Relaxed structures from a DFT study of gaseous BuPO3H2; name: butylphosphonic acid

They can include metastable forms and fragments. An ion may have rearranged or come apart. Learned potentials proposed many of the starting structures.

The neutral form of the molecule with SMILES CCCCP(O)(O)=O (4 C, 11 H, 3 O and 1 P atoms, singlet), relaxed in ωB97X-D3(BJ):
19
pbc="F F F"
C 2.977 0.362 0.407
C 1.698 -0.436 0.652
C 0.465 0.212 0.021
C -0.815 -0.591 0.266
P -2.261 0.204 -0.422
O -2.016 0.098 -2.005
O -3.413 -0.866 -0.114
O -2.583 1.568 0.018
H 2.895 1.379 0.824
H 3.85 -0.123 0.871
H 3.182 0.461 -0.672
H 1.814 -1.46 0.253
H 1.531 -0.55 1.738
H 0.334 1.231 0.422
H 0.622 0.324 -1.065
H -1.01 -0.71 1.344
H -0.749 -1.602 -0.168
H -2.267 0.924 -2.44
H -4.254 -0.424 0.068

The cation of the molecule with SMILES CCCCP(O)(O)=O (4 C, 11 H, 3 O and 1 P atoms, charge +1, doublet), relaxed in ωB97X-D3(BJ):
19
pbc="F F F"
C 2.523 0.991 0.166
C 1.066 1.042 -0.147
C 0.047 0.809 0.932
C -1.347 0.403 0.407
P -1.283 -1.164 -0.414
O -1.024 -2.21 0.706
O -2.604 -1.596 -1.118
O -0.179 -1.156 -1.512
H 2.82 1.891 0.741
H 3.141 0.981 -0.744
H 2.782 0.119 0.789
H 0.558 -0.52 -1.301
H 0.748 1.666 -0.997
H -0.085 1.742 1.514
H 0.411 0.06 1.654
H -1.732 1.133 -0.324
H -2.088 0.32 1.219
H -1.025 -3.154 0.479
H -2.73 -1.356 -2.05

The anion of the molecule with SMILES CCCCP(O)(O)=O (4 C, 11 H, 3 O and 1 P atoms, charge -1, doublet), relaxed in ωB97X-D3(BJ):
19
pbc="F F F"
C -2.797 -0.355 1.039
C -1.707 -0.605 -0.004
C -0.337 -0.073 0.424
C 0.751 -0.314 -0.623
P 2.365 0.295 -0.096
O 3.345 0.015 -1.321
O 2.222 1.878 0.019
O 2.825 -0.323 1.159
H -2.544 -0.835 1.999
H -3.774 -0.75 0.712
H -2.918 0.724 1.232
H -1.995 -0.136 -0.961
H -1.629 -1.689 -0.206
H -0.035 -0.54 1.377
H -0.412 1.011 0.62
H 0.506 0.182 -1.579
H 0.877 -1.391 -0.828
H 3.144 0.6 -2.094
H 2.114 2.306 -0.869

The neutral form of the molecule with SMILES [CH2]CP(=O)(O)O (2 C, 6 H, 3 O and 1 P atoms, doublet), relaxed in ωB97X-D3(BJ):
12
pbc="F F F"
C 1.871 -0.168 0.064
C 0.691 0.67 0.396
P -0.843 -0.219 0.06
O -1.069 -1.477 0.781
O -0.849 -0.399 -1.534
O -1.932 0.922 0.325
H 2.308 -0.127 -0.925
H 2.198 -0.939 0.748
H 0.661 1.595 -0.185
H 0.656 0.928 1.459
H -0.905 -1.334 -1.763
H -2.785 0.548 0.574

The cation of the molecule with SMILES [CH2]CP(=O)(O)O (2 C, 6 H, 3 O and 1 P atoms, charge +1, singlet), relaxed in ωB97X-D3(BJ):
12
pbc="F F F"
C 1.107 0.049 -0.786
C 0.618 0.876 0.41
P -0.753 -0.25 0.699
O -0.762 -1.313 1.675
O -0.092 -0.866 -0.879
O -2.059 0.458 0.25
H 1.172 0.577 -1.733
H 1.987 -0.558 -0.586
H 0.287 1.881 0.152
H 1.308 0.902 1.252
H 0.089 -1.816 -0.987
H -2.899 0.061 0.533

The anion of the molecule with SMILES [CH2]CP(=O)(O)O (2 C, 6 H, 3 O and 1 P atoms, charge -1, singlet), relaxed in ωB97X-D3(BJ):
12
pbc="F F F"
C -1.472 0.472 -0.112
C -0.465 -0.574 0.361
P 1.263 0.035 0.364
O 2.173 -1.108 0.696
O 1.486 0.33 -1.262
O 1.29 1.341 1.08
H -1.396 1.367 0.509
H -2.503 0.099 -0.07
H -0.508 -1.476 -0.258
H -0.68 -0.878 1.391
H 2.069 -0.375 -1.557
H -1.257 0.769 -1.142

The neutral form of the molecule with SMILES CCCCP([O])(=O)O (4 C, 10 H, 3 O and 1 P atoms, doublet), relaxed in ωB97X-D3(BJ):
18
pbc="F F F"
C -2.884 -0.128 -0.227
C -1.586 0.643 0.004
C -0.347 -0.25 -0.071
C 0.953 0.528 0.157
P 2.385 -0.529 0.079
O 2.382 -1.68 1.071
O 2.538 -1.302 -1.22
O 3.567 0.505 0.331
H -3.01 -0.925 0.524
H -3.762 0.533 -0.168
H -2.889 -0.606 -1.221
H -1.496 1.454 -0.742
H -1.617 1.139 0.99
H -0.303 -0.747 -1.054
H -0.423 -1.056 0.677
H 0.964 1.018 1.145
H 1.089 1.321 -0.597
H 4.439 0.083 0.32

The cation of the molecule with SMILES CCCCP([O])(=O)O (4 C, 10 H, 3 O and 1 P atoms, charge +1, singlet), relaxed in ωB97X-D3(BJ):
18
pbc="F F F"
C -2.626 -0.738 0.886
C -1.54 0.336 0.866
C -0.228 -0.186 0.259
C 0.815 0.903 0.243
P 2.386 0.054 -1.756
O 2.134 0.346 -0.297
O 1.525 0.312 -2.871
O 3.764 -0.581 -1.938
H -2.315 -1.609 1.484
H -3.553 -0.342 1.325
H -2.86 -1.089 -0.132
H -1.887 1.209 0.287
H -1.348 0.695 1.891
H -0.416 -0.536 -0.772
H 0.144 -1.041 0.848
H 1.115 1.252 1.238
H 0.562 1.753 -0.405
H 4.328 -0.74 -1.157

The anion of the molecule with SMILES CCCCP([O])(=O)O (4 C, 10 H, 3 O and 1 P atoms, charge -1, singlet), relaxed in ωB97X-D3(BJ):
18
pbc="F F F"
C -2.314 0.29 1.106
C -0.814 -0.002 1.057
C -0.074 0.844 0.019
C 1.414 0.502 -0.105
P 1.81 -1.044 -1.011
O 3.291 -1.185 -1.024
O 0.887 -2.146 -0.578
O 1.298 -0.622 -2.539
H -2.824 -0.318 1.873
H -2.515 1.353 1.333
H -2.79 0.065 0.136
H -0.631 -1.062 0.823
H -0.369 0.184 2.053
H -0.197 1.916 0.276
H -0.555 0.712 -0.967
H 1.876 0.411 0.894
H 1.958 1.304 -0.63
H 0.549 -1.204 -2.715

The neutral form of the molecule with SMILES CCCC[P](=O)O (4 C, 10 H, 2 O and 1 P atoms, doublet), relaxed in ωB97X-D3(BJ):
17
pbc="F F F"
C -2.425 0.355 -0.931
C -1.23 0.341 0.019
C -0.205 -0.739 -0.334
C 0.987 -0.789 0.621
P 1.991 0.733 0.536
O 2.454 1.1 -0.823
O 3.167 0.347 1.586
H -3.147 1.14 -0.658
H -2.957 -0.611 -0.915
H -2.102 0.541 -1.968
H -0.737 1.33 0.005
H -1.576 0.188 1.057
H -0.698 -1.726 -0.331
H 0.164 -0.575 -1.36
H 0.677 -0.928 1.669
H 1.685 -1.605 0.366
H 3.951 0.899 1.458

The cation of the molecule with SMILES CCCC[P](=O)O (4 C, 10 H, 2 O and 1 P atoms, charge +1, singlet), relaxed in ωB97X-D3(BJ):
17
pbc="F F F"
C -1.028 0.916 -0.797
C -1.463 -0.471 -0.346
C -0.283 -1.432 -0.173
C 0.747 -0.88 0.827
P 1.477 0.614 0.22
O 2.135 0.774 -1.049
O 1.661 1.609 1.39
H -1.867 1.625 -0.856
H -0.499 0.918 -1.761
H -0.382 1.439 -0.029
H -2.031 -0.399 0.596
H -2.155 -0.886 -1.095
H -0.625 -2.403 0.213
H 0.212 -1.628 -1.138
H 0.322 -0.657 1.819
H 1.607 -1.563 0.958
H 2.172 2.424 1.222

The anion of the molecule with SMILES CCCC[P](=O)O (4 C, 10 H, 2 O and 1 P atoms, charge -1, singlet), relaxed in ωB97X-D3(BJ):
17
pbc="F F F"
C -2.501 0.229 -0.501
C -1.133 -0.325 -0.103
C 0.027 0.342 -0.848
C 1.404 -0.11 -0.353
P 1.896 0.733 1.261
O 0.975 0.111 2.315
O 3.375 -0.101 1.443
H -2.685 0.116 -1.585
H -2.573 1.305 -0.265
H -3.321 -0.282 0.032
H -0.957 -0.204 0.979
H -1.102 -1.413 -0.298
H -0.053 1.441 -0.718
H -0.09 0.159 -1.936
H 1.428 -1.206 -0.197
H 2.188 0.142 -1.09
H 3.123 -0.938 1.863

The neutral form of the molecule with SMILES C[CH]CCP(=O)(O)O (4 C, 10 H, 3 O and 1 P atoms, doublet), relaxed in ωB97X-D3(BJ):
18
pbc="F F F"
C 2.351 1.188 -0.36
C 0.911 1.085 0.018
C -0.115 0.666 -0.988
C -1.405 0.104 -0.374
P -1.08 -1.416 0.524
O -0.278 -2.413 -0.195
O -0.456 -0.994 1.942
O -2.553 -1.86 0.95
H 2.53 2.034 -1.056
H 2.998 1.349 0.515
H 2.693 0.279 -0.885
H 0.561 1.594 0.924
H 0.318 -0.087 -1.667
H -0.385 1.532 -1.629
H -2.136 -0.14 -1.159
H -1.879 0.823 0.314
H 0.509 -0.962 1.887
H -2.582 -2.783 1.239

The cation of the molecule with SMILES C[CH]CCP(=O)(O)O (4 C, 10 H, 3 O and 1 P atoms, charge +1, singlet), relaxed in ωB97X-D3(BJ):
18
pbc="F F F"
C 2.314 0.384 -0.498
C 0.928 0.611 0.049
C -0.172 0.835 -0.996
C -1.52 0.486 -0.333
P -1.033 -0.8 0.795
O 0.51 -0.625 0.791
O -1.72 -0.549 2.164
O -1.379 -2.28 0.434
H 2.638 1.29 -1.034
H 3.03 0.191 0.313
H 2.328 -0.461 -1.202
H 0.924 1.412 0.804
H 0.009 0.179 -1.863
H -0.158 1.873 -1.358
H -2.303 0.153 -1.027
H -1.921 1.316 0.27
H -1.709 -1.253 2.833
H -0.764 -2.761 -0.142
